Relaxed structures from a DFT study of an adatom of W on free-standing monolayer WSe2 (2H) under 2% biaxial tension

They can include metastable forms and reference structures, such as a clean host or a free molecule. Learned potentials proposed many of the starting structures, and made any amorphous part.

A slab (Se72W37, charge -1, net moment 3 μB), relaxed in HSE06:
109
Lattice="20.1177 0 0 -10.0589 17.4225 0 0 0 19" pbc="T T F"
Se 8.183 16.339 7.49
Se 13.391 7.731 7.639
Se -3.349 7.764 7.625
Se -5.009 10.64 7.625
Se -1.653 10.66 7.644
Se 10.025 1.935 7.706
Se 13.4 1.937 7.681
Se 16.801 1.976 7.719
Se 8.341 4.815 7.72
Se 11.703 4.826 7.672
Se 15.069 4.833 7.653
Se -1.674 4.873 7.719
Se 3.361 7.74 7.711
Se 6.689 7.714 7.706
Se 10.031 7.722 7.672
Se 0.016 7.762 7.678
Se 5.033 10.639 7.683
Se 8.377 10.636 7.681
Se 11.72 10.633 7.653
Se 1.694 10.655 7.669
Se -6.676 13.536 7.719
Se 6.694 13.518 7.671
Se -3.329 13.555 7.677
Se 0.016 13.561 7.669
Se 3.355 13.552 7.669
Se 10.112 13.562 7.719
Se -1.675 16.462 7.711
Se 1.671 16.461 7.682
Se 4.996 16.46 7.671
Se 6.64 1.932 7.774
Se 0.005 2.064 7.8
Se 4.994 4.784 7.775
Se 1.676 4.869 7.757
Se -8.268 16.394 7.8
Se -5.004 16.439 7.757
Se 3.249 1.876 7.944
W 9.924 17.345 9.065
W 13.4 0.003 9.321
W 11.721 2.903 9.322
W 15.073 2.914 9.314
W 10.042 5.798 9.324
W 13.394 5.805 9.289
W 16.722 5.862 9.284
W -1.679 8.736 9.286
W 1.678 8.741 9.325
W 5.033 8.723 9.338
W 8.375 8.699 9.322
W 11.724 8.697 9.289
W 15.085 8.709 9.262
W -3.333 11.6 9.286
W 0.015 11.623 9.3
W 3.359 11.623 9.314
W 6.703 11.603 9.321
W 10.061 11.596 9.314
W 13.438 11.55 9.284
W -1.65 14.504 9.325
W 1.687 14.52 9.314
W 5.024 14.515 9.304
W 8.36 14.518 9.286
W 0.012 17.419 9.338
W 6.695 17.403 9.286
W 8.363 2.891 9.371
W -1.697 3.005 9.426
W 3.347 5.842 9.389
W 6.685 5.797 9.371
W -0.004 5.881 9.365
W -8.305 14.45 9.426
W -4.968 14.478 9.365
W -3.326 17.4 9.389
W 4.995 2.884 9.452
W 1.606 3.087 9.538
W -6.583 17.269 9.538
Se 11.733 4.844 10.949
Se 15.066 4.861 10.934
Se 10.062 7.739 10.949
Se 13.411 7.743 10.914
Se -3.376 7.785 10.918
Se -5.005 10.606 10.918
Se 11.742 10.617 10.934
Se -1.666 10.653 10.931
Se 6.707 13.556 10.944
Se 5.035 16.453 10.944
Se 8.435 16.484 10.898
W 0.933 0.538 11.041
Se 6.717 1.917 11.041
Se 10.069 1.931 10.98
Se 13.405 1.943 10.956
Se 16.729 1.92 10.957
Se 8.384 4.84 10.99
Se 5.019 4.858 11.041
Se -1.77 5.009 10.972
Se -0.022 7.825 10.967
Se 3.355 7.804 10.988
Se 6.707 7.754 10.98
Se 8.385 10.638 10.956
Se 1.681 10.674 10.954
Se 5.03 10.663 10.967
Se -6.606 13.385 10.972
Se -3.293 13.491 10.967
Se 0.026 13.541 10.954
Se 10.027 13.527 10.957
Se 3.363 13.556 10.952
Se -1.622 16.425 10.988
Se 1.691 16.447 10.967
Se 3.287 1.897 11.136
Se 1.673 5.039 11.094
Se -4.858 16.352 11.093
Se -0.18 2.6 11.51
Se -7.896 15.966 11.51

A slab (Se72W37, charge -2, net moment 2 μB), relaxed in r2SCAN+rVV10:
109
Lattice="20.191 0 0 -10.0955 17.4859 0 0 0 19" pbc="T T F"
Se -6.464 13.449 7.488
Se 6.463 13.445 7.486
Se 10.1 13.57 7.54
Se -8.156 16.359 7.499
Se 8.155 16.352 7.497
Se 4.964 10.619 7.65
Se 8.372 10.664 7.625
Se 11.821 10.665 7.628
Se 6.709 1.977 7.719
Se 10.098 1.969 7.7
Se 13.486 1.978 7.72
Se 5.027 4.868 7.733
Se 8.408 4.868 7.702
Se 11.787 4.868 7.704
Se 15.167 4.867 7.738
Se -3.334 7.764 7.712
Se 0 7.771 7.741
Se 3.335 7.764 7.708
Se 6.713 7.755 7.68
Se 10.097 7.773 7.673
Se 13.48 7.756 7.683
Se -4.964 10.621 7.653
Se -1.652 10.667 7.683
Se 1.651 10.667 7.682
Se -3.265 13.581 7.656
Se 0 13.597 7.672
Se 3.265 13.581 7.654
Se -4.97 16.525 7.67
Se -1.659 16.537 7.681
Se 1.66 16.537 7.681
Se 4.973 16.526 7.67
Se 3.283 2.012 7.804
Se 16.915 2.014 7.813
Se -1.664 4.894 7.817
Se 1.665 4.89 7.818
Se -0.001 2.009 7.978
W 10.095 15.844 9.04
W 8.008 14.376 9.15
W 10.095 11.647 9.204
W -8.005 14.384 9.152
W 6.767 0.008 9.329
W 10.096 0.018 9.333
W 13.425 0.008 9.329
W 8.415 2.93 9.344
W 11.779 2.929 9.345
W 6.73 5.841 9.347
W 10.097 5.847 9.33
W -5.025 8.731 9.328
W 5.026 8.729 9.324
W 8.399 8.753 9.295
W 11.794 8.753 9.297
W -6.63 11.638 9.259
W -3.319 11.642 9.311
W 3.32 11.641 9.308
W 6.63 11.633 9.256
W 0 11.663 9.331
W -4.964 14.519 9.273
W 4.964 14.517 9.271
W -1.645 14.584 9.318
W 1.646 14.583 9.318
W -6.653 17.48 9.305
W 6.66 17.472 9.309
W 5.041 2.945 9.387
W 15.152 2.943 9.391
W 13.464 5.842 9.35
W -3.379 5.883 9.398
W 3.382 5.883 9.393
W -1.674 8.766 9.364
W 1.675 8.766 9.362
W -0.001 5.908 9.45
W -1.647 3.066 9.566
W 1.655 3.054 9.561
W -0.03 0.58 9.955
Se 10.097 13.738 10.695
Se 10.096 7.813 10.942
Se -5.013 10.672 10.945
Se 5.013 10.669 10.943
Se 8.41 10.739 10.879
Se 11.781 10.74 10.88
Se -3.31 13.592 10.947
Se 3.311 13.59 10.945
Se 8.28 16.436 10.908
Se -8.295 16.459 10.902
Se -4.997 16.481 10.939
Se 4.996 16.479 10.938
Se 3.408 1.915 11.039
Se 6.745 1.947 10.988
Se 13.448 1.945 10.99
Se 16.791 1.916 11.041
Se 10.097 1.958 10.982
Se 5.073 4.887 11.019
Se 8.423 4.878 10.979
Se 11.769 4.878 10.98
Se 15.12 4.886 11.023
Se -3.374 7.829 11.013
Se 3.376 7.827 11.01
Se 6.741 7.799 10.964
Se 13.451 7.8 10.967
Se 0.002 7.862 11.044
Se -1.672 10.713 10.987
Se 1.673 10.712 10.985
Se -6.568 13.511 10.968
Se 6.567 13.505 10.965
Se 0.001 13.608 10.973
Se -1.665 16.521 10.974
Se 1.666 16.52 10.973
Se -1.732 5.04 11.117
Se 1.737 5.035 11.109
Se 0.01 2.48 11.514

A slab (Se72W37, charge -2, net moment 2 μB), relaxed in HSE06:
109
Lattice="20.1177 0 0 -10.0589 17.4225 0 0 0 19" pbc="T T F"
Se -6.412 13.382 7.505
Se 6.414 13.377 7.504
Se -8.114 16.271 7.523
Se 8.114 16.264 7.52
Se 8.325 10.617 7.646
Se 11.795 10.621 7.65
Se 10.062 13.507 7.556
Se 6.688 1.958 7.734
Se 10.062 1.951 7.715
Se 13.435 1.958 7.734
Se 5.009 4.838 7.747
Se 8.379 4.841 7.717
Se 11.744 4.841 7.718
Se -3.318 7.722 7.728
Se 3.32 7.721 7.725
Se 6.685 7.714 7.697
Se 10.061 7.738 7.688
Se 13.436 7.716 7.698
Se -4.927 10.563 7.666
Se -1.639 10.612 7.7
Se 1.641 10.611 7.699
Se 4.928 10.561 7.664
Se -3.24 13.513 7.673
Se 0.001 13.531 7.689
Se 3.242 13.512 7.672
Se -4.944 16.449 7.683
Se 4.948 16.448 7.683
Se -1.648 16.462 7.697
Se 1.652 16.462 7.697
Se 3.273 1.995 7.813
Se 16.852 1.996 7.819
Se 15.113 4.838 7.751
Se -1.658 4.869 7.826
Se 1.659 4.865 7.827
Se 0.001 7.73 7.756
Se 0 2.005 7.972
W 10.059 15.739 9.047
W 10.056 11.581 9.217
W -7.957 14.301 9.166
W 7.962 14.293 9.164
W 10.06 0.008 9.346
W 10.061 5.817 9.342
W -5.001 8.684 9.342
W 5.003 8.682 9.34
W 8.364 8.707 9.308
W 11.757 8.708 9.309
W -6.57 11.582 9.274
W -3.296 11.581 9.327
W 0.001 11.605 9.347
W 3.298 11.58 9.325
W 6.573 11.576 9.272
W 4.928 14.449 9.285
W -4.926 14.451 9.287
W -1.633 14.516 9.334
W 1.635 14.515 9.333
W -6.621 17.405 9.311
W -3.312 17.416 9.34
W 3.315 17.416 9.34
W 6.627 17.398 9.313
W 5.022 2.92 9.396
W 8.387 2.91 9.356
W 11.736 2.91 9.357
W 15.099 2.919 9.399
W -3.364 5.848 9.409
W 3.369 5.847 9.406
W 6.705 5.807 9.36
W 13.417 5.808 9.362
W -1.664 8.719 9.378
W 1.667 8.718 9.377
W 0 5.875 9.46
W -1.643 3.047 9.565
W 1.652 3.037 9.562
W -0.02 0.562 9.928
Se 10.061 13.676 10.701
Se 8.366 10.689 10.885
Se 11.752 10.693 10.884
Se 8.248 16.345 10.888
Se -8.256 16.361 10.885
Se -4.975 16.409 10.946
Se 4.976 16.407 10.945
Se 3.393 1.892 11.04
Se 6.722 1.928 10.994
Se 10.061 1.941 10.991
Se 13.4 1.926 10.996
Se 16.732 1.892 11.04
Se 5.055 4.854 11.028
Se 8.394 4.851 10.988
Se 11.727 4.85 10.989
Se 15.067 4.854 11.03
Se -3.358 7.783 11.024
Se 3.361 7.78 11.022
Se 6.715 7.757 10.974
Se 10.06 7.777 10.95
Se 13.405 7.759 10.976
Se -4.977 10.613 10.964
Se 4.979 10.61 10.961
Se -1.66 10.656 11.002
Se 1.663 10.655 11.001
Se -6.519 13.442 10.979
Se 6.521 13.437 10.977
Se -3.286 13.526 10.961
Se 0.002 13.543 10.988
Se 3.289 13.525 10.959
Se -1.656 16.45 10.984
Se 1.659 16.449 10.984
Se -1.723 5.006 11.123
Se 1.728 5.001 11.117
Se 0.002 7.815 11.056
Se 0.006 2.451 11.496

A slab (Se72W37, charge -2), relaxed in HSE06:
109
Lattice="20.1177 0 0 -10.0589 17.4225 0 0 0 19" pbc="T T F"
Se -6.413 13.38 7.505
Se 6.415 13.376 7.504
Se -8.113 16.27 7.522
Se 8.115 16.264 7.521
Se 8.326 10.616 7.646
Se 11.795 10.619 7.649
Se 10.062 13.506 7.556
Se 10.062 1.949 7.715
Se 6.688 1.956 7.733
Se 13.435 1.957 7.734
Se 5.01 4.837 7.747
Se 8.379 4.839 7.716
Se 11.744 4.839 7.717
Se 15.113 4.836 7.75
Se -3.318 7.72 7.727
Se 3.321 7.719 7.725
Se 6.686 7.713 7.696
Se 10.061 7.736 7.687
Se 13.436 7.714 7.697
Se -4.927 10.562 7.664
Se -1.639 10.61 7.699
Se 1.641 10.61 7.698
Se 4.929 10.56 7.663
Se -3.24 13.512 7.672
Se 0.001 13.529 7.689
Se 3.243 13.511 7.671
Se -4.944 16.448 7.683
Se 4.948 16.447 7.683
Se -1.648 16.461 7.697
Se 1.652 16.461 7.697
Se 3.273 1.994 7.814
Se 16.852 1.994 7.818
Se -1.657 4.866 7.826
Se 1.66 4.864 7.826
Se 0.001 7.728 7.755
Se 0.001 2.003 7.973
W 10.06 15.739 9.047
W 10.058 11.58 9.217
W -7.958 14.298 9.166
W 7.963 14.292 9.164
W 10.061 0.006 9.346
W 10.061 5.816 9.341
W -5.001 8.683 9.341
W 5.003 8.681 9.339
W 8.364 8.705 9.307
W 11.757 8.706 9.308
W -6.57 11.579 9.273
W -3.296 11.579 9.325
W 0.001 11.603 9.346
W 3.299 11.579 9.324
W 6.573 11.575 9.271
W -4.926 14.449 9.286
W 4.93 14.447 9.285
W -1.632 14.514 9.333
W 1.636 14.514 9.332
W -6.621 17.403 9.312
W -3.311 17.415 9.34
W 3.315 17.415 9.34
W 6.627 17.398 9.313
W 5.023 2.919 9.396
W 8.387 2.909 9.355
W 11.736 2.908 9.356
W 15.099 2.918 9.398
W -3.364 5.846 9.408
W 3.369 5.846 9.406
W 6.705 5.806 9.359
W 13.417 5.807 9.361
W -1.664 8.718 9.377
W 1.667 8.717 9.376
W 0.001 5.873 9.459
W -1.643 3.044 9.565
W 1.651 3.037 9.562
W -0.013 0.56 9.929
Se 10.061 13.674 10.701
Se 10.061 7.776 10.95
Se 8.367 10.688 10.884
Se 11.753 10.69 10.883
Se 8.249 16.346 10.888
Se -8.253 16.358 10.886
Se -4.974 16.407 10.945
Se 4.976 16.405 10.944
Se 3.394 1.891 11.04
Se 6.722 1.926 10.994
Se 10.061 1.94 10.99
Se 13.4 1.925 10.995
Se 16.732 1.891 11.04
Se 8.395 4.849 10.988
Se 11.727 4.849 10.988
Se 5.055 4.853 11.027
Se 15.067 4.853 11.029
Se -3.358 7.781 11.022
Se 3.361 7.779 11.021
Se 6.716 7.756 10.974
Se 13.405 7.757 10.975
Se -4.977 10.611 10.962
Se 4.979 10.609 10.961
Se -1.66 10.654 11
Se 1.663 10.654 11
Se -6.519 13.44 10.978
Se 6.522 13.436 10.977
Se -3.286 13.524 10.96
Se 0.002 13.542 10.987
Se 3.29 13.523 10.959
Se -1.656 16.448 10.984
Se 1.66 16.447 10.983
Se -1.723 5.004 11.121
Se 1.728 5 11.117
Se 0.002 7.814 11.055
Se 0.005 2.45 11.496

A slab (Se72W37), relaxed in r2SCAN+rVV10:
109
Lattice="20.191 0 0 -10.0955 17.4859 0 0 0 19" pbc="T T F"
Se 0.067 1.913 6.848
Se 13.395 1.913 6.847
Se -1.675 4.929 6.847
Se 15.136 4.929 6.847
Se 4.989 16.472 6.848
Se 8.472 16.472 6.848
Se 3.398 1.93 6.892
Se 6.731 1.933 6.905
Se 10.063 1.93 6.891
Se 1.693 4.863 6.899
Se 5.054 4.854 6.89
Se 8.407 4.854 6.89
Se 11.768 4.863 6.898
Se -3.365 7.782 6.934
Se 0.006 7.806 6.891
Se 3.366 7.778 6.89
Se 6.731 7.771 6.891
Se 10.095 7.778 6.89
Se 13.455 7.806 6.891
Se -5.043 10.695 6.913
Se -1.686 10.694 6.913
Se 1.674 10.691 6.905
Se 5.043 10.682 6.89
Se 8.418 10.682 6.89
Se 11.787 10.691 6.905
Se -6.72 13.599 6.913
Se -3.365 13.6 6.923
Se -0.009 13.599 6.913
Se 3.339 13.578 6.892
Se 6.731 13.589 6.899
Se 10.123 13.578 6.892
Se -8.404 16.509 6.934
Se -5.042 16.506 6.913
Se -1.688 16.506 6.913
Se 1.674 16.509 6.934
Se 16.826 1.943 7.11
W 1.72 2.895 8.527
W 5.055 2.915 8.542
W 8.406 2.915 8.542
W 11.741 2.895 8.527
W -1.471 3.036 8.509
W 14.932 3.036 8.509
W 3.379 5.836 8.53
W 6.731 5.827 8.533
W 10.082 5.836 8.53
W 0.003 5.87 8.527
W 13.459 5.87 8.527
W 1.687 8.748 8.542
W 5.047 8.743 8.533
W 8.414 8.743 8.533
W 11.774 8.748 8.542
W 6.731 11.642 8.53
W 3.363 11.65 8.542
W 10.098 11.65 8.542
W 5.013 14.549 8.527
W 8.448 14.549 8.527
W 6.731 17.243 8.51
W 3.385 0.005 8.555
W 10.076 0.005 8.555
W 13.478 0.01 8.551
W 20.174 0.01 8.551
W 16.826 5.809 8.551
W -1.667 8.757 8.555
W 15.129 8.757 8.555
W -6.725 11.66 8.556
W -3.365 11.657 8.563
W -0.005 11.66 8.556
W -5.048 14.571 8.563
W -1.682 14.571 8.563
W 1.678 14.551 8.555
W 11.783 14.551 8.555
W -3.365 17.479 8.556
W 16.826 1.944 9.865
Se 3.384 1.948 10.194
Se 6.731 1.947 10.189
Se 10.078 1.948 10.194
Se 0.043 1.957 10.201
Se 13.419 1.957 10.201
Se -1.65 4.886 10.201
Se 1.696 4.864 10.159
Se 5.052 4.863 10.179
Se 8.409 4.863 10.179
Se 11.766 4.864 10.159
Se 15.111 4.886 10.201
Se -3.365 7.77 10.182
Se 0.014 7.784 10.194
Se 3.373 7.772 10.179
Se 6.731 7.771 10.174
Se 10.088 7.772 10.179
Se 13.448 7.784 10.194
Se -5.049 10.688 10.205
Se -1.681 10.688 10.205
Se 1.686 10.684 10.189
Se 5.051 10.679 10.179
Se 8.41 10.679 10.179
Se 11.775 10.684 10.189
Se -6.728 13.597 10.205
Se -3.365 13.6 10.205
Se -0.001 13.597 10.205
Se 3.361 13.582 10.194
Se 6.731 13.585 10.159
Se 10.1 13.582 10.194
Se -8.414 16.515 10.182
Se -5.044 16.514 10.205
Se -1.685 16.514 10.205
Se 1.684 16.515 10.182
Se 5.039 16.471 10.201
Se 8.422 16.471 10.201
Se 16.825 1.944 12.153

A slab (Se72W37), relaxed in HSE06:
109
Lattice="20.1177 0 0 -10.0589 17.4225 0 0 0 19" pbc="T T F"
Se 0.067 1.909 6.847
Se 13.346 1.909 6.847
Se -1.666 4.911 6.847
Se 15.078 4.91 6.847
Se 4.973 16.41 6.847
Se 8.439 16.41 6.847
Se 3.387 1.922 6.886
Se 6.706 1.926 6.9
Se 10.026 1.922 6.886
Se 1.687 4.845 6.896
Se 5.036 4.837 6.884
Se 8.377 4.837 6.885
Se 11.726 4.845 6.897
Se -3.353 7.749 6.931
Se 3.354 7.75 6.884
Se 6.706 7.743 6.886
Se 10.059 7.75 6.885
Se 0.005 7.779 6.886
Se 13.407 7.779 6.886
Se 5.025 10.643 6.884
Se 8.388 10.643 6.885
Se -5.025 10.655 6.907
Se -1.681 10.655 6.907
Se 1.668 10.652 6.9
Se 11.745 10.652 6.9
Se 3.325 13.529 6.886
Se 6.706 13.539 6.897
Se 10.087 13.529 6.886
Se -6.696 13.55 6.907
Se -3.353 13.551 6.917
Se -0.009 13.55 6.907
Se -5.024 16.446 6.907
Se -1.681 16.446 6.907
Se -8.378 16.452 6.932
Se 1.673 16.452 6.932
Se 16.766 1.935 7.127
W 3.373 0.005 8.547
W 10.039 0.005 8.547
W 13.433 0.012 8.548
W 20.097 0.012 8.547
W 1.717 2.883 8.521
W 5.037 2.905 8.533
W 8.376 2.905 8.533
W 11.696 2.884 8.521
W -1.461 3.027 8.51
W 14.875 3.027 8.51
W 3.368 5.816 8.522
W 6.706 5.806 8.524
W 10.045 5.816 8.522
W 16.765 5.784 8.547
W 0.003 5.852 8.521
W 13.41 5.852 8.521
W -1.661 8.726 8.547
W 1.682 8.716 8.533
W 5.029 8.712 8.524
W 8.384 8.712 8.524
W 11.731 8.716 8.533
W 15.074 8.726 8.547
W -6.7 11.618 8.547
W -0.006 11.618 8.547
W 3.351 11.608 8.533
W 6.706 11.598 8.522
W 10.062 11.608 8.533
W 1.672 14.498 8.547
W 4.992 14.494 8.521
W 8.42 14.494 8.521
W 11.741 14.498 8.547
W 6.706 17.175 8.51
W -3.353 17.416 8.547
W -3.353 11.614 8.553
W -5.03 14.519 8.553
W -1.676 14.519 8.553
W 16.767 1.936 9.874
Se 1.692 4.848 10.147
Se 11.721 4.848 10.147
Se 6.706 13.534 10.147
Se 3.375 1.94 10.183
Se 6.706 1.939 10.177
Se 10.038 1.94 10.183
Se 0.051 1.952 10.195
Se 13.361 1.951 10.195
Se 5.035 4.846 10.167
Se 8.378 4.846 10.167
Se -1.637 4.876 10.195
Se 15.05 4.876 10.195
Se -3.352 7.741 10.17
Se 3.361 7.744 10.167
Se 6.706 7.743 10.161
Se 10.051 7.744 10.167
Se 0.015 7.76 10.183
Se 13.398 7.76 10.183
Se 1.68 10.645 10.176
Se 5.033 10.64 10.167
Se 8.38 10.64 10.167
Se 11.733 10.645 10.177
Se -5.03 10.65 10.193
Se -1.675 10.65 10.193
Se -6.703 13.548 10.193
Se -0.002 13.548 10.193
Se 3.346 13.53 10.183
Se 10.066 13.53 10.183
Se -3.353 13.551 10.191
Se 5.018 16.402 10.195
Se 8.394 16.402 10.195
Se -8.384 16.455 10.17
Se -5.025 16.454 10.193
Se -1.68 16.454 10.193
Se 1.678 16.455 10.17
Se 16.767 1.937 12.153

A slab (Se72W37, charge +2), relaxed in HSE06:
109
Lattice="20.1177 0 0 -10.0589 17.4225 0 0 0 19" pbc="T T F"
Se 8.508 16.382 7.53
Se 16.788 2.111 7.65
Se 1.717 4.837 7.627
Se 3.383 7.726 7.616
Se -0.001 7.773 7.596
Se 1.651 10.633 7.596
Se 5.052 10.613 7.627
Se -1.709 10.666 7.632
Se 4.89 16.348 7.649
Se 3.376 1.935 7.681
Se 6.748 1.934 7.706
Se -0.002 1.982 7.678
Se 5.077 4.821 7.661
Se 8.433 4.81 7.715
Se 15.093 4.833 7.74
Se -1.658 4.891 7.668
Se 6.746 7.712 7.661
Se 10.082 7.708 7.706
Se 13.401 7.728 7.709
Se -3.376 7.763 7.656
Se 8.394 10.628 7.681
Se 11.718 10.647 7.697
Se -5.063 10.663 7.673
Se 3.318 13.509 7.668
Se 6.665 13.529 7.678
Se -6.742 13.572 7.694
Se -3.384 13.572 7.673
Se -0.029 13.561 7.656
Se 10.025 13.551 7.703
Se -8.4 16.484 7.703
Se -5.038 16.469 7.697
Se -1.669 16.471 7.709
Se 1.684 16.453 7.739
Se 10.135 1.942 7.763
Se 11.769 4.771 7.763
Se 13.502 1.884 7.884
W 16.753 0.007 8.935
W 1.684 8.707 9.239
W 3.344 0.016 9.337
W 6.702 0.002 9.345
W 20.068 0.063 9.31
W 1.696 2.928 9.304
W 5.052 2.906 9.323
W 3.383 5.805 9.273
W 6.731 5.793 9.32
W -3.334 5.855 9.326
W 0.057 5.866 9.251
W -5.032 8.731 9.319
W -1.673 8.728 9.267
W 5.046 8.686 9.273
W 8.391 8.691 9.323
W 11.731 8.714 9.345
W 3.331 11.537 9.251
W -3.373 11.626 9.299
W -0.013 11.603 9.267
W 6.695 11.586 9.304
W 10.04 11.615 9.337
W 13.389 11.629 9.329
W -5.053 14.531 9.329
W -1.695 14.511 9.319
W 1.645 14.478 9.326
W 8.302 14.53 9.31
W 11.696 14.541 9.336
W 8.415 2.89 9.373
W 11.792 2.871 9.443
W -1.643 2.99 9.354
W 10.087 5.786 9.373
W 13.421 5.804 9.376
W 4.971 14.447 9.354
W 0.008 17.416 9.376
W 15.212 2.965 9.478
W 3.361 17.284 9.478
Se 5.037 4.848 10.948
Se 1.707 4.878 10.919
Se -1.567 4.995 10.925
Se 3.356 7.742 10.9
Se 6.702 7.733 10.948
Se -3.327 7.799 10.946
Se 0.027 7.783 10.898
Se -1.68 10.649 10.916
Se 1.656 10.604 10.898
Se 5.012 10.601 10.919
Se 3.273 13.378 10.925
Se -0.035 13.501 10.946
Se 8.15 16.588 10.868
Se 6.705 1.934 10.987
Se 10.07 1.915 11.04
Se 0.034 1.978 10.961
Se 3.361 1.959 10.962
Se 8.386 4.838 10.996
Se 11.759 4.84 11.04
Se 15.118 4.951 11.032
Se 10.06 7.745 10.987
Se 13.42 7.776 10.983
Se 8.366 10.629 10.962
Se -5.036 10.668 10.957
Se 11.722 10.661 10.978
Se -3.374 13.546 10.957
Se 6.686 13.501 10.961
Se -6.737 13.569 10.971
Se 10 13.579 10.958
Se -1.7 16.431 10.983
Se 1.595 16.374 11.032
Se -8.437 16.491 10.958
Se -5.049 16.459 10.978
W 15.847 0.53 11.052
Se 13.536 1.864 11.167
Se 17.015 2.569 11.47
Se 4.606 15.921 11.469

A slab (Se72W37, charge +1, net moment 1 μB), relaxed in HSE06:
109
Lattice="20.1177 0 0 -10.0589 17.4225 0 0 0 19" pbc="T T F"
Se 8.535 16.367 7.532
Se 3.385 7.725 7.648
Se 0 7.775 7.629
Se 1.649 10.632 7.629
Se 3.383 1.936 7.708
Se 6.756 1.934 7.742
Se 0.004 1.991 7.706
Se 16.793 2.137 7.711
Se 1.719 4.84 7.66
Se 5.083 4.82 7.695
Se -1.659 4.904 7.707
Se 6.75 7.707 7.694
Se 10.086 7.701 7.742
Se 13.4 7.734 7.744
Se -3.375 7.77 7.689
Se 5.051 10.61 7.66
Se 8.397 10.621 7.708
Se 11.719 10.647 7.724
Se -5.064 10.665 7.702
Se -1.711 10.667 7.662
Se 3.306 13.504 7.707
Se 6.66 13.52 7.706
Se 10.028 13.545 7.725
Se -6.741 13.571 7.718
Se -3.386 13.572 7.702
Se -0.035 13.557 7.69
Se 4.871 16.331 7.713
Se -8.393 16.485 7.725
Se -5.037 16.469 7.724
Se -1.675 16.469 7.744
Se 10.152 1.938 7.813
Se 8.442 4.805 7.756
Se 11.78 4.758 7.813
Se 15.091 4.848 7.788
Se 1.671 16.448 7.787
Se 13.544 1.86 7.982
W 6.718 17.418 8.927
W 20.074 0.062 9.325
W 1.705 2.927 9.331
W 3.387 5.805 9.305
W 0.059 5.872 9.285
W -1.673 8.736 9.298
W 1.685 8.707 9.27
W 5.049 8.684 9.305
W 3.327 11.533 9.285
W -3.376 11.628 9.328
W -0.019 11.6 9.298
W 6.701 11.58 9.331
W 8.307 14.526 9.325
W 3.347 0.017 9.361
W 6.696 0 9.376
W 5.056 2.905 9.354
W 8.421 2.886 9.412
W -1.615 3.012 9.395
W 6.736 5.79 9.355
W 10.094 5.783 9.412
W 13.421 5.822 9.418
W -3.336 5.878 9.368
W -5.032 8.74 9.351
W 8.395 8.688 9.354
W 11.731 8.72 9.376
W 10.042 11.612 9.361
W 13.388 11.633 9.356
W 4.967 14.412 9.395
W -5.056 14.531 9.356
W -1.703 14.507 9.351
W 1.624 14.469 9.368
W 11.698 14.541 9.356
W -0.008 17.407 9.418
W 11.805 2.864 9.498
W 15.24 3.026 9.561
W 3.32 17.231 9.561
Se 1.71 4.876 10.947
Se 3.357 7.741 10.93
Se 0.029 7.788 10.928
Se 1.653 10.6 10.928
Se 5.015 10.6 10.947
Se -1.685 10.652 10.947
Se 8.148 16.59 10.87
W 15.868 0.519 11.027
Se 6.706 1.931 11.02
Se 0.045 1.976 10.988
Se 3.365 1.957 10.989
Se 5.039 4.847 10.979
Se 8.39 4.835 11.032
Se -1.561 5.011 10.965
Se 6.705 7.732 10.979
Se 10.063 7.746 11.02
Se -3.325 7.818 10.983
Se 13.417 7.794 11.019
Se 8.37 10.627 10.99
Se -5.039 10.676 10.986
Se 11.721 10.668 11.007
Se 3.262 13.366 10.966
Se -3.382 13.545 10.986
Se -0.051 13.489 10.983
Se 6.693 13.493 10.988
Se -6.741 13.571 10.995
Se 9.999 13.581 10.977
Se -1.718 16.425 11.019
Se -8.439 16.492 10.977
Se -5.055 16.457 11.007
Se 10.072 1.908 11.084
Se 11.766 4.842 11.084
Se 15.115 5.01 11.089
Se 1.541 16.346 11.09
Se 13.556 1.852 11.21
Se 16.995 2.602 11.468
Se 4.568 15.925 11.465
